Relaxed structures: Fm-3m Pt(100) on Pnnm RuP2(101)

9 cells of Pt(100) on 2 of RuP2(101), with [01-1] along [11-1]; the film is strained by −0.2% and −0.6% in the plane and +0.8% along its normal. The learned potential PET-MAD placed the film on the substrate, for up to three pairs of terminations. DFT then relaxed up to 6 Å on each side of the interface, with the rest of the substrate held and the rest of the film rigid, and the same atoms of each slab alone.

The strained slab of Fm-3m Pt(100) alone (Pt54), relaxed in r2SCAN+rVV10:
54
Lattice="5.8654 5.8914 0 -5.8654 5.8914 0 0 0 23.04" pbc="T T F"
Pt -0.194 1.614 6.641
Pt -2.149 3.578 6.641
Pt 1.761 3.578 6.641
Pt -4.104 5.542 6.641
Pt -0.194 5.541 6.641
Pt 3.716 5.541 6.64
Pt -2.149 7.505 6.641
Pt 1.761 7.505 6.641
Pt -0.194 9.469 6.641
Pt -0.194 3.578 8.581
Pt -2.149 5.542 8.581
Pt 1.761 5.542 8.58
Pt -4.104 7.505 8.581
Pt -0.194 7.506 8.58
Pt 3.716 7.505 8.58
Pt -2.149 9.469 8.58
Pt 1.761 9.469 8.58
Pt -0.194 11.433 8.58
Pt -0.194 1.614 10.543
Pt -2.149 3.578 10.543
Pt 1.761 3.578 10.543
Pt -4.105 5.542 10.543
Pt -0.194 5.542 10.543
Pt 3.716 5.542 10.543
Pt -2.149 7.506 10.543
Pt 1.761 7.505 10.543
Pt -0.194 9.469 10.543
Pt -0.194 3.578 12.503
Pt -2.149 5.542 12.503
Pt 1.761 5.542 12.503
Pt -4.104 7.506 12.503
Pt -0.194 7.506 12.503
Pt 3.716 7.506 12.503
Pt -2.149 9.47 12.503
Pt 1.761 9.47 12.503
Pt -0.194 11.433 12.503
Pt -0.194 1.613 14.477
Pt -2.149 3.577 14.477
Pt 1.761 3.577 14.477
Pt -4.104 5.541 14.477
Pt -0.194 5.541 14.477
Pt 3.716 5.541 14.477
Pt -2.149 7.505 14.477
Pt 1.761 7.505 14.477
Pt -0.194 9.468 14.477
Pt -0.194 3.577 16.402
Pt -2.15 5.541 16.402
Pt 1.761 5.541 16.402
Pt -4.105 7.505 16.402
Pt -0.195 7.505 16.402
Pt 3.716 7.505 16.402
Pt -2.15 9.469 16.402
Pt 1.761 9.469 16.402
Pt -0.194 11.432 16.402
